Relaxed structures from a DFT study of a Si vacancy near the interface of SiO2 on Si(001) (model 3)

They can include metastable forms and reference structures, such as a clean host or a free molecule. Learned potentials proposed many of the starting structures, and made any amorphous part.

A periodic cell (H6O69Si132), relaxed in r2SCAN:
207
Lattice="10.8886 0 0 0 10.8886 0 0.5359 0.1607 30.0152" pbc="T T T"
O 0.263 6.621 0.076
O 8.26 2.537 0.219
Si 1.312 1.105 0.642
Si 4.459 4.241 0.64
Si 9.062 9.041 0.573
Si 7.418 7.288 0.725
Si 7.162 1.459 0.822
Si 9.377 3.607 0.806
O 3.125 7.427 0.759
Si 3.985 8.909 0.79
Si 10.839 7.723 1.392
Si 3.209 5.955 1.686
Si 8.251 5.371 1.908
Si 2.799 10.659 1.892
Si 0.182 2.61 2.072
Si 5.601 2.724 2.064
Si 5.763 8.184 2.11
Si 8.39 10.787 2.062
Si 1.61 4.258 3.082
Si 1.409 9.194 3.083
Si 4.172 1.248 3.238
Si 9.7 6.665 3.221
Si 9.775 1.217 3.426
Si 6.978 4.04 3.396
Si 4.448 6.78 3.457
Si 6.987 9.586 3.467
Si 2.864 2.74 4.528
Si 0.207 5.39 4.614
Si 2.878 8.095 4.614
Si 8.371 8.095 4.645
Si 0.21 10.64 4.638
Si 8.375 2.641 4.694
Si 5.55 10.905 4.731
Si 5.66 5.341 4.805
Si 1.53 1.288 5.921
Si 4.218 3.988 6.044
Si 9.739 4.025 6.014
Si 1.542 6.743 6.014
Si 4.194 9.486 6.024
Si 6.959 1.344 6.066
Si 7.02 6.765 6.074
Si 9.699 9.421 6.063
Si 0.173 2.621 7.358
Si 5.604 2.687 7.428
Si 2.877 5.378 7.399
Si 8.378 5.381 7.4
Si 0.185 8.087 7.406
Si 5.59 8.13 7.383
Si 8.321 10.826 7.394
Si 2.872 10.876 7.373
Si 1.523 3.995 8.746
Si 1.513 9.497 8.748
Si 4.233 1.323 8.756
Si 9.677 1.308 8.767
Si 6.981 4.054 8.772
Si 9.719 6.735 8.774
Si 4.241 6.76 8.767
Si 6.937 9.492 8.765
Si 2.897 2.678 10.136
Si 8.316 2.68 10.149
Si 5.622 5.413 10.135
Si 11.062 5.357 10.122
Si 2.872 8.145 10.125
Si 8.312 8.1 10.086
Si 11.04 10.835 10.132
Si 5.572 10.874 10.125
Si 1.532 1.313 11.488
Si 6.895 1.355 11.514
Si 9.692 4.043 11.517
Si 4.263 4.052 11.503
Si 1.525 6.731 11.479
Si 6.976 6.777 11.507
Si 4.21 9.539 11.498
Si 9.641 9.459 11.455
Si 11.073 2.67 12.84
Si 10.976 8.054 12.797
Si 5.593 8.183 12.804
Si 8.229 10.801 12.784
Si 2.932 5.421 12.866
Si 8.333 5.415 12.895
Si 2.864 10.884 12.924
Si 5.575 2.738 12.959
Si 9.602 1.281 14.049
Si 1.437 9.405 14.114
Si 1.575 4.032 14.203
Si 4.289 6.861 14.203
Si 6.893 9.496 14.246
Si 6.969 4.135 14.327
Si 9.665 6.772 14.305
Si 4.207 1.382 14.364
Si 10.881 10.722 15.375
Si 8.374 2.648 15.51
Si 2.818 8.148 15.52
Si 11.112 5.379 15.559
Si 8.256 8.16 15.642
Si 3.049 2.952 15.747
Si 5.77 5.734 15.662
Si 5.588 10.882 15.671
O 1.046 0.859 16.105
Si 10.098 3.65 16.743
Si 7.265 1.141 16.933
Si 4.217 4.604 16.873
Si 1.783 6.541 16.897
Si 4.004 9.613 16.889
Si 9.395 9.734 16.895
Si 0.797 2.011 17.219
O 2.321 2.591 17.233
Si 6.904 7.117 17.285
O 3.008 5.585 17.428
O 8.343 10.888 17.433
H 3.085 10.556 17.586
H 9.681 4.044 18.102
O 6.759 1.99 18.237
O 5.008 3.987 18.158
O 1.05 7.171 18.212
O 9.983 8.974 18.226
Si 5.365 8.537 18.416
O 11.129 1.264 18.541
Si 6.301 3.391 18.914
O 7.542 4.446 18.958
O 9.537 6.433 19.011
Si 10.603 7.666 18.969
Si 7.961 6.014 19.189
O 5.962 9.828 19.269
O 4.761 7.518 19.569
Si 10.88 1.267 20.133
O 5.821 3.112 20.418
O 9.301 1.208 20.542
O 11.025 8.148 20.455
O 0.647 2.618 20.693
O 0.685 10.798 20.696
O 4.649 0.792 20.809
O 7.685 6.309 20.783
Si 5.638 10.405 20.758
O 3.226 2.964 21.062
Si 4.54 7.67 21.176
Si 4.691 2.345 21.278
O 1.544 4.981 21.398
Si 10.942 9.475 21.382
O 7.031 10.88 21.404
O 3.012 7.266 21.514
Si 1.748 3.366 21.595
O 4.904 9.204 21.573
Si 8.581 0.283 21.678
O 9.374 9.76 21.699
O 5.482 6.688 22.039
Si 6.979 6.121 22.241
Si 2.259 6.091 22.332
O 6.921 4.571 22.725
O 5.17 2.532 22.816
O 0.86 9.232 22.753
O 8.696 1.018 23.107
O 1.458 2.865 23.107
O 3.349 5.225 23.164
O 1.241 6.733 23.407
O 7.689 6.965 23.435
Si 6.121 3.523 23.68
H 1.837 3.319 23.863
Si 0.641 8.142 23.923
O 9.96 7.967 24.17
O 7.133 2.598 24.536
Si 8.099 1.297 24.578
O 5.212 4.376 24.726
Si 3.848 5.241 24.691
Si 8.614 7.309 24.723
O 7.26 10.866 25.062
O 4.083 6.764 25.158
O 1.33 8.643 25.277
O 9.369 1.649 25.526
O 8.983 5.946 25.535
O 2.656 4.581 25.562
O 7.941 8.395 25.736
O 5.436 8.878 25.822
H 2.793 10.63 25.86
Si 6.883 9.599 26.016
O 0.686 3.091 26.385
Si 4.491 7.694 26.419
Si 2.099 9.471 26.431
Si 10.124 2.429 26.728
Si 1.974 3.943 26.88
Si 8.996 5.34 27.04
O 9.226 3.732 27.104
O 3.188 8.423 27.065
O 3.031 2.861 27.45
O 5.438 3.947 27.501
O 5.172 6.683 27.503
O 1.037 10.003 27.537
O 6.834 10.213 27.519
O 7.53 5.599 27.63
O 10.348 1.282 27.864
O 1.66 5.154 27.948
O 10.11 6.159 27.921
Si 6.004 5.387 28.034
O 5.018 1.272 28.066
Si 4.473 2.804 28.164
Si 10.92 10.799 28.529
Si 5.93 10.928 28.657
Si 11.321 5.683 28.913
O 9.749 9.777 29.029
H 7.473 7.302 29.352
O 5.031 9.749 29.363
H 2.452 2.002 29.552
O 10.791 4.303 29.56
O 6.963 0.747 29.674
O 4.262 3.284 29.703
O 5.942 5.298 29.654
O 0.771 0.258 29.925

A periodic cell (H6O69Si132), relaxed in r2SCAN:
207
Lattice="10.8886 0 0 0 10.8886 0 0.5359 0.1607 30.0152" pbc="T T T"
O 2.659 8.287 0.117
O 8.329 2.777 0.287
Si 1.341 7.356 0.506
Si 4.338 4.197 0.644
Si 9.43 8.948 0.609
Si 3.869 9.307 0.644
Si 7.303 1.561 0.745
Si 1.302 1.16 0.787
Si 9.501 3.812 0.839
Si 7.583 7.351 0.755
Si 2.707 5.543 1.851
Si 5.623 8.188 1.869
Si 5.665 2.772 2.047
Si 8.462 10.773 2.005
Si 8.549 5.629 2.052
Si 2.663 10.688 2.121
Si 0.101 2.617 2.168
Si 4.235 6.78 3.242
Si 4.168 1.328 3.321
Si 1.504 4.115 3.334
Si 6.906 9.57 3.328
Si 7.06 4.186 3.379
Si 9.67 1.25 3.494
Si 9.984 7.074 3.487
Si 1.206 9.188 3.484
Si 5.566 0.029 4.713
Si 2.867 2.734 4.694
Si 8.321 2.722 4.746
Si 5.588 5.461 4.691
Si 2.875 8.088 4.711
Si 8.309 8.217 4.714
Si 0.212 5.47 4.779
Si 0.129 10.789 4.833
Si 1.516 1.349 6.075
Si 6.93 1.38 6.093
Si 4.241 4.085 6.066
Si 9.691 4.085 6.089
Si 6.951 6.819 6.063
Si 4.205 9.525 6.051
Si 1.581 6.764 6.16
Si 9.612 9.518 6.182
Si 0.152 2.707 7.448
Si 5.585 2.737 7.447
Si 8.31 5.442 7.426
Si 5.579 8.18 7.428
Si 2.862 10.88 7.437
Si 2.913 5.41 7.503
Si 0.15 8.138 7.456
Si 8.274 10.915 7.495
Si 4.215 1.37 8.785
Si 9.662 1.375 8.84
Si 1.521 4.045 8.822
Si 6.958 4.091 8.811
Si 4.254 6.815 8.838
Si 9.68 6.777 8.802
Si 1.492 9.524 8.806
Si 6.907 9.542 8.825
Si 8.295 8.145 10.126
Si 2.885 2.706 10.186
Si 8.3 2.739 10.203
Si 11.037 5.409 10.159
Si 5.619 5.45 10.187
Si 2.856 8.179 10.179
Si 5.545 10.925 10.167
Si 11.03 10.879 10.179
Si 1.525 1.344 11.534
Si 6.883 1.397 11.548
Si 4.254 4.085 11.541
Si 1.51 6.764 11.516
Si 6.977 6.81 11.548
Si 9.63 9.495 11.49
Si 4.193 9.583 11.537
Si 9.686 4.087 11.561
Si 10.963 8.082 12.826
Si 5.586 8.218 12.824
Si 8.22 10.841 12.81
Si 11.067 2.704 12.873
Si 2.914 5.445 12.896
Si 8.333 5.452 12.937
Si 5.571 2.772 12.992
Si 2.853 10.916 12.966
Si 9.599 1.309 14.075
Si 1.427 9.427 14.134
Si 1.569 4.054 14.239
Si 4.283 6.887 14.21
Si 9.67 6.794 14.342
Si 6.894 9.525 14.261
Si 4.208 1.412 14.388
Si 6.974 4.157 14.355
Si 10.884 10.747 15.393
Si 8.383 2.673 15.541
Si 2.811 8.168 15.524
Si 11.107 5.391 15.603
Si 5.766 5.758 15.66
Si 8.267 8.198 15.652
Si 5.587 10.905 15.681
Si 3.052 2.973 15.77
O 1.069 0.886 16.091
Si 10.114 3.645 16.793
Si 7.269 1.152 16.938
Si 4.22 4.63 16.879
Si 1.792 6.562 16.906
Si 3.995 9.637 16.879
Si 9.407 9.761 16.92
Si 0.824 2.002 17.242
O 2.341 2.599 17.26
Si 6.907 7.139 17.261
O 3.015 5.608 17.441
O 8.348 10.908 17.453
H 3.086 10.57 17.602
O 6.755 2.001 18.235
O 5.015 4.011 18.158
H 9.71 4.021 18.16
O 1.074 7.21 18.217
O 9.994 8.999 18.25
Si 5.358 8.543 18.378
O 11.189 1.195 18.545
Si 6.313 3.41 18.897
O 7.554 4.463 18.921
O 9.554 6.439 18.955
Si 10.615 7.675 18.965
Si 7.975 6.033 19.134
O 5.958 9.829 19.233
O 4.732 7.525 19.516
Si 10.904 1.223 20.132
O 5.847 3.122 20.401
O 9.312 1.165 20.491
O 11.033 8.113 20.466
O 0.654 2.594 20.668
O 7.697 6.351 20.718
Si 5.624 10.404 20.718
O 4.646 0.798 20.768
O 0.684 10.764 20.753
O 3.246 2.976 20.996
Si 4.523 7.67 21.123
Si 4.704 2.351 21.235
O 1.563 4.96 21.403
Si 10.916 9.429 21.402
O 7.016 10.88 21.359
O 2.999 7.266 21.477
O 4.885 9.203 21.529
Si 8.573 0.241 21.613
Si 1.769 3.341 21.558
O 9.333 9.701 21.64
O 5.478 6.677 21.957
Si 6.981 6.133 22.163
Si 2.299 6.073 22.318
O 6.974 4.574 22.625
O 5.186 2.543 22.773
O 0.76 9.167 22.808
O 8.713 0.959 23.045
O 1.523 2.806 23.059
O 3.45 5.256 23.112
O 1.31 6.689 23.432
O 7.657 7.007 23.351
Si 6.191 3.522 23.591
H 1.99 3.205 23.801
Si 0.626 8.051 23.967
O 9.979 7.73 24.255
O 7.196 2.583 24.436
Si 8.056 1.213 24.49
Si 3.898 5.118 24.649
O 5.336 4.394 24.657
Si 8.526 7.241 24.697
O 7.134 10.826 24.923
O 2.75 4.161 25.289
O 3.984 6.567 25.346
O 1.304 8.591 25.312
O 9.289 1.423 25.51
O 8.631 5.825 25.495
O 7.925 8.4 25.672
O 5.405 8.821 25.666
H 2.826 10.579 25.703
Si 6.828 9.574 25.917
O 0.714 2.695 26.125
Si 4.507 7.678 26.404
Si 2.14 9.473 26.379
Si 10.113 2.249 26.616
Si 1.986 3.576 26.587
O 9.301 3.617 26.943
Si 8.888 5.188 26.961
O 3.237 8.455 27.04
O 3.033 2.642 27.386
O 5.184 4.205 27.418
O 6.808 10.192 27.425
O 1.555 4.836 27.489
O 5.372 6.879 27.528
O 1.147 10.093 27.496
O 10.089 6.035 27.669
O 5.32 1.503 27.776
O 7.527 5.335 27.808
O 10.3 1.227 27.865
Si 4.494 2.866 28.038
Si 5.955 5.476 28.096
Si 6.098 0.276 28.513
Si 0.517 5.56 28.488
Si 11.014 10.811 28.52
O 1.311 6.801 29.15
O 9.947 9.704 29.061
O 7.228 0.966 29.443
H 7.851 7.159 29.357
O 5.035 10.295 29.382
O 4.355 3.196 29.617
O 10.933 4.471 29.58
O 5.718 5.415 29.707
O 0.878 0.374 29.871
H 2.593 2.147 29.869

A periodic cell (H6O69Si132, charge +1, net moment 1 μB), relaxed in r2SCAN:
207
Lattice="10.8886 0 0 0 10.8886 0 0.5359 0.1607 30.0152" pbc="T T T"
O 8.365 2.639 0.286
Si 9.026 9.042 0.503
Si 1.221 1.255 0.65
Si 7.246 1.541 0.734
Si 4.394 4.083 0.652
Si 7.356 7.32 0.664
Si 9.435 3.731 0.865
Si 4.327 9.692 0.889
Si 10.769 7.672 1.242
O 1.203 8.46 1.828
Si 8.233 5.449 1.916
Si 2.82 0.138 1.994
Si 2.869 5.258 1.973
Si 5.592 8.09 1.997
Si 8.288 10.732 1.992
Si 5.691 2.727 2.05
Si 0.057 2.569 2.181
Si 9.725 6.687 3.199
Si 1.633 9.381 3.17
Si 4.211 6.664 3.301
Si 9.632 1.147 3.437
Si 4.282 1.385 3.368
Si 1.506 3.975 3.373
Si 6.989 4.084 3.39
Si 6.882 9.51 3.405
Si 8.342 8.068 4.607
Si 0.17 10.647 4.635
Si 8.323 2.64 4.716
Si 2.87 2.653 4.749
Si 0.148 5.379 4.669
Si 5.593 5.383 4.733
Si 2.894 8.07 4.658
Si 5.555 10.859 4.759
Si 1.497 1.204 6.014
Si 1.505 6.739 6.037
Si 6.983 6.751 6.046
Si 9.659 9.408 6.047
Si 6.938 1.331 6.094
Si 4.226 4.033 6.094
Si 9.699 4.002 6.052
Si 4.205 9.451 6.067
Si 0.157 2.609 7.395
Si 2.857 5.394 7.435
Si 8.323 5.359 7.406
Si 0.136 8.075 7.416
Si 5.602 8.111 7.412
Si 2.846 10.799 7.43
Si 8.316 10.82 7.408
Si 5.583 2.678 7.454
Si 4.202 1.305 8.768
Si 9.665 1.293 8.795
Si 1.51 3.988 8.769
Si 6.959 4.034 8.802
Si 9.678 6.712 8.777
Si 4.234 6.758 8.797
Si 1.477 9.449 8.79
Si 6.937 9.485 8.784
Si 11.038 5.346 10.131
Si 8.3 8.088 10.105
Si 5.56 10.866 10.133
Si 2.879 2.665 10.156
Si 8.305 2.667 10.172
Si 5.603 5.397 10.159
Si 2.854 8.119 10.16
Si 11.025 10.818 10.16
Si 1.519 1.3 11.509
Si 6.883 1.343 11.528
Si 4.249 4.035 11.524
Si 9.681 4.031 11.535
Si 1.508 6.706 11.499
Si 6.963 6.764 11.524
Si 9.63 9.44 11.478
Si 4.197 9.532 11.51
Si 10.969 8.036 12.816
Si 5.581 8.173 12.814
Si 8.217 10.789 12.797
Si 11.063 2.66 12.857
Si 2.916 5.402 12.884
Si 8.326 5.405 12.911
Si 2.857 10.874 12.939
Si 5.571 2.727 12.973
Si 9.592 1.268 14.06
Si 1.432 9.39 14.124
Si 1.564 4.018 14.223
Si 4.278 6.849 14.209
Si 6.966 4.123 14.342
Si 9.661 6.755 14.323
Si 6.886 9.485 14.255
Si 4.206 1.372 14.372
Si 10.882 10.714 15.381
Si 8.376 2.639 15.526
Si 2.814 8.138 15.53
Si 11.105 5.363 15.586
Si 8.259 8.156 15.645
Si 5.766 5.73 15.664
Si 5.585 10.873 15.678
Si 3.054 2.944 15.75
O 1.055 0.856 16.089
Si 10.104 3.623 16.77
Si 7.264 1.129 16.94
Si 4.217 4.598 16.878
Si 1.783 6.533 16.912
Si 3.998 9.61 16.891
Si 9.4 9.728 16.905
Si 0.819 1.988 17.226
O 2.339 2.575 17.236
Si 6.903 7.116 17.277
O 3.008 5.574 17.435
O 8.345 10.879 17.437
H 3.078 10.552 17.588
H 9.689 4.007 18.132
O 6.758 1.979 18.241
O 5.01 3.976 18.155
O 1.061 7.171 18.227
O 9.988 8.968 18.233
Si 5.371 8.54 18.408
O 11.19 1.22 18.549
Si 6.306 3.385 18.909
O 7.546 4.441 18.937
O 9.543 6.421 18.988
Si 10.605 7.658 18.975
Si 7.967 6.009 19.164
O 5.977 9.827 19.259
O 4.759 7.522 19.555
Si 10.907 1.241 20.135
O 5.835 3.115 20.416
O 9.315 1.181 20.486
O 11.009 8.13 20.47
O 0.656 2.597 20.705
Si 5.645 10.411 20.744
O 0.691 10.775 20.733
O 4.653 0.794 20.788
O 7.684 6.318 20.752
O 3.239 2.964 21.051
Si 4.54 7.681 21.16
Si 4.702 2.342 21.266
O 1.57 4.97 21.41
Si 10.923 9.453 21.401
O 7.032 10.901 21.396
O 3.013 7.276 21.502
Si 8.588 0.29 21.641
Si 1.763 3.353 21.595
O 4.909 9.212 21.561
O 9.355 9.753 21.702
O 5.486 6.7 22.02
Si 6.979 6.124 22.206
Si 2.291 6.088 22.328
O 6.926 4.574 22.683
O 5.182 2.526 22.807
O 0.805 9.195 22.791
O 8.744 1.073 23.045
O 1.495 2.859 23.113
O 3.414 5.263 23.159
O 1.286 6.706 23.426
O 7.693 6.962 23.401
Si 6.14 3.528 23.647
H 1.89 3.324 23.854
Si 0.643 8.088 23.949
O 9.988 7.82 24.248
Si 8.124 1.317 24.507
O 7.17 2.622 24.503
O 5.25 4.375 24.713
Si 3.89 5.241 24.691
Si 8.573 7.262 24.723
O 7.267 10.873 24.923
O 4.121 6.737 25.251
O 1.337 8.613 25.297
O 9.364 1.616 25.514
O 2.677 4.54 25.508
O 8.773 5.897 25.592
O 7.93 8.408 25.687
O 5.433 8.953 25.76
H 2.744 10.67 25.786
Si 6.901 9.636 25.903
O 0.64 3.127 26.324
Si 4.522 7.775 26.42
Si 2.098 9.506 26.399
Si 10.103 2.429 26.698
Si 1.943 3.948 26.811
O 9.167 3.689 27.117
Si 8.886 5.287 27.085
O 3.227 8.518 27.063
O 6.926 10.291 27.398
O 2.961 2.861 27.457
O 5.222 4.2 27.456
O 1.053 10.03 27.527
O 5.268 6.905 27.582
O 5.186 1.465 27.695
O 1.629 5.186 27.848
O 7.478 5.5 27.829
O 10.383 1.322 27.861
O 10.04 6.106 27.913
Si 4.464 2.885 28.031
Si 5.91 5.517 28.124
Si 6.155 0.374 28.411
Si 10.948 10.837 28.511
Si 11.311 5.682 28.836
O 9.746 9.845 28.994
O 7.205 1.16 29.328
H 7.45 7.263 29.292
O 5.277 10.301 29.422
H 2.319 2.281 29.634
O 4.406 3.074 29.642
O 10.897 4.335 29.619
O 5.683 5.377 29.737
O 0.837 0.291 29.902
O 0.795 6.833 29.954

A periodic cell (H6O69Si132, charge +1, net moment 1 μB), relaxed in r2SCAN:
207
Lattice="10.8886 0 0 0 10.8886 0 0.5359 0.1607 30.0152" pbc="T T T"
O 2.316 8.573 0.012
O 8.367 2.729 0.237
Si 9.294 9.04 0.539
Si 3.718 9.378 0.559
Si 7.328 1.533 0.75
Si 4.452 4.057 0.658
Si 7.529 7.343 0.704
Si 1.263 1.263 0.791
Si 9.465 3.838 0.816
Si 5.531 8.195 1.785
Si 2.939 5.28 1.984
Si 8.48 5.617 2.026
Si 8.453 10.764 2.033
Si 5.75 2.717 2.08
Si 2.674 10.794 2.095
Si 0.064 2.67 2.18
Si 4.279 6.758 3.244
Si 4.201 1.342 3.33
Si 6.859 9.544 3.288
Si 1.512 4.069 3.386
Si 7.064 4.182 3.398
Si 9.936 7.018 3.4
Si 1.283 9.277 3.432
Si 9.675 1.254 3.499
Si 2.882 2.7 4.731
Si 0.207 5.482 4.75
Si 5.614 5.458 4.718
Si 2.881 8.082 4.665
Si 8.303 8.192 4.658
Si 5.568 10.899 4.71
Si 8.331 2.723 4.755
Si 0.141 10.784 4.819
Si 4.211 9.503 6.04
Si 1.529 1.318 6.094
Si 6.932 1.373 6.087
Si 4.245 4.087 6.075
Si 9.712 4.083 6.085
Si 1.575 6.777 6.129
Si 6.984 6.812 6.069
Si 9.606 9.502 6.14
Si 0.167 2.698 7.445
Si 5.591 2.73 7.446
Si 8.333 5.432 7.43
Si 0.146 8.138 7.436
Si 5.593 8.168 7.421
Si 2.876 10.85 7.443
Si 2.907 5.42 7.486
Si 8.284 10.902 7.474
Si 4.224 1.359 8.782
Si 9.67 1.364 8.828
Si 1.533 4.045 8.816
Si 6.969 4.083 8.807
Si 4.26 6.808 8.828
Si 9.695 6.773 8.801
Si 1.493 9.508 8.804
Si 6.917 9.537 8.815
Si 8.303 8.139 10.119
Si 2.894 2.701 10.179
Si 8.312 2.728 10.196
Si 5.625 5.443 10.18
Si 11.049 5.403 10.158
Si 2.863 8.169 10.176
Si 5.559 10.918 10.164
Si 11.038 10.872 10.174
Si 1.532 1.341 11.529
Si 6.897 1.39 11.546
Si 4.265 4.077 11.538
Si 1.522 6.756 11.517
Si 6.983 6.804 11.542
Si 9.637 9.489 11.487
Si 4.202 9.578 11.531
Si 9.695 4.08 11.556
Si 10.97 8.075 12.824
Si 5.596 8.214 12.82
Si 8.234 10.836 12.812
Si 11.075 2.7 12.872
Si 2.925 5.437 12.894
Si 8.342 5.446 12.932
Si 5.585 2.767 12.988
Si 2.861 10.912 12.959
Si 9.612 1.305 14.081
Si 1.431 9.426 14.128
Si 1.576 4.051 14.239
Si 4.291 6.883 14.204
Si 9.678 6.784 14.345
Si 6.905 9.522 14.26
Si 4.221 1.407 14.382
Si 6.986 4.152 14.354
Si 10.895 10.743 15.404
Si 8.394 2.667 15.547
Si 2.811 8.16 15.512
Si 11.113 5.38 15.612
Si 5.777 5.758 15.652
Si 8.277 8.195 15.654
Si 5.597 10.901 15.679
Si 3.066 2.972 15.759
O 1.08 0.87 16.116
Si 10.129 3.627 16.808
Si 7.277 1.146 16.944
Si 4.229 4.632 16.869
Si 1.798 6.561 16.911
Si 3.992 9.632 16.86
Si 9.417 9.754 16.931
Si 0.854 1.993 17.263
O 2.366 2.599 17.253
Si 6.909 7.139 17.258
O 3.025 5.608 17.437
O 8.358 10.903 17.46
H 3.087 10.563 17.591
O 5.027 4.009 18.143
O 6.765 1.997 18.242
H 9.719 4.013 18.171
O 1.091 7.212 18.229
O 10.011 9.003 18.267
Si 5.341 8.538 18.366
O 0.388 1.201 18.597
Si 6.321 3.412 18.891
O 7.564 4.464 18.92
O 9.57 6.443 18.961
Si 10.633 7.679 18.981
Si 7.989 6.035 19.119
O 5.921 9.838 19.214
O 4.707 7.53 19.511
Si 10.931 1.219 20.17
O 5.841 3.135 20.395
O 9.325 1.139 20.454
O 11.055 8.111 20.489
O 7.7 6.367 20.699
Si 5.597 10.416 20.697
O 4.627 0.817 20.771
O 0.642 2.591 20.755
O 0.69 10.761 20.827
O 3.241 3.014 21.02
Si 4.511 7.68 21.116
Si 4.698 2.371 21.233
O 7.003 10.881 21.317
Si 10.905 9.416 21.436
O 1.531 4.97 21.522
O 2.992 7.27 21.501
O 4.866 9.216 21.52
Si 8.562 0.222 21.561
Si 1.77 3.347 21.62
O 9.313 9.676 21.625
O 5.479 6.692 21.945
Si 6.982 6.146 22.135
Si 2.321 6.091 22.38
O 6.991 4.588 22.607
O 5.198 2.558 22.771
O 0.691 9.153 22.884
O 8.701 0.946 22.991
O 1.581 2.783 23.123
O 3.5 5.267 23.126
O 7.661 7.027 23.323
Si 6.222 3.528 23.572
O 1.417 6.74 23.562
H 2.055 3.202 23.847
Si 0.607 8.046 24.049
O 9.989 7.622 24.342
Si 8.079 1.209 24.439
O 7.227 2.581 24.414
O 5.397 4.399 24.665
Si 3.976 5.146 24.65
Si 8.49 7.197 24.695
O 7.183 10.824 24.937
O 2.822 4.245 25.343
O 4.087 6.605 25.326
O 9.366 1.427 25.401
O 1.19 8.658 25.448
O 8.517 5.756 25.461
O 7.897 8.366 25.672
O 5.388 8.885 25.754
Si 6.854 9.585 25.936
O 0.742 2.86 26.044
H 2.467 10.684 26.281
Si 4.56 7.667 26.437
Si 10.186 2.273 26.478
Si 2.022 3.668 26.609
Si 2.037 9.33 26.629
O 9.286 3.548 26.919
Si 8.846 5.117 26.909
O 3.229 8.349 27.096
O 3.006 2.662 27.408
O 5.149 4.203 27.426
O 6.864 10.205 27.445
O 10.062 5.995 27.547
O 10.562 1.147 27.613
O 1.6 4.909 27.554
O 5.41 6.864 27.566
O 5.316 1.485 27.694
O 7.529 5.254 27.819
Si 4.493 2.838 28.025
Si 5.963 5.436 28.117
O 1.088 9.567 28.065
Si 11.35 5.617 28.45
Si 6.079 0.28 28.488
Si 10.9 10.849 28.604
O 1.109 6.979 29.056
O 9.623 9.984 29.06
H 7.848 7.158 29.294
O 4.956 10.294 29.288
O 7.151 0.976 29.475
O 4.428 3.079 29.625
O 10.893 4.571 29.58
O 5.753 5.341 29.727
Si 1.279 8.464 29.672
H 2.474 2.226 29.792
O 0.776 0.456 29.915
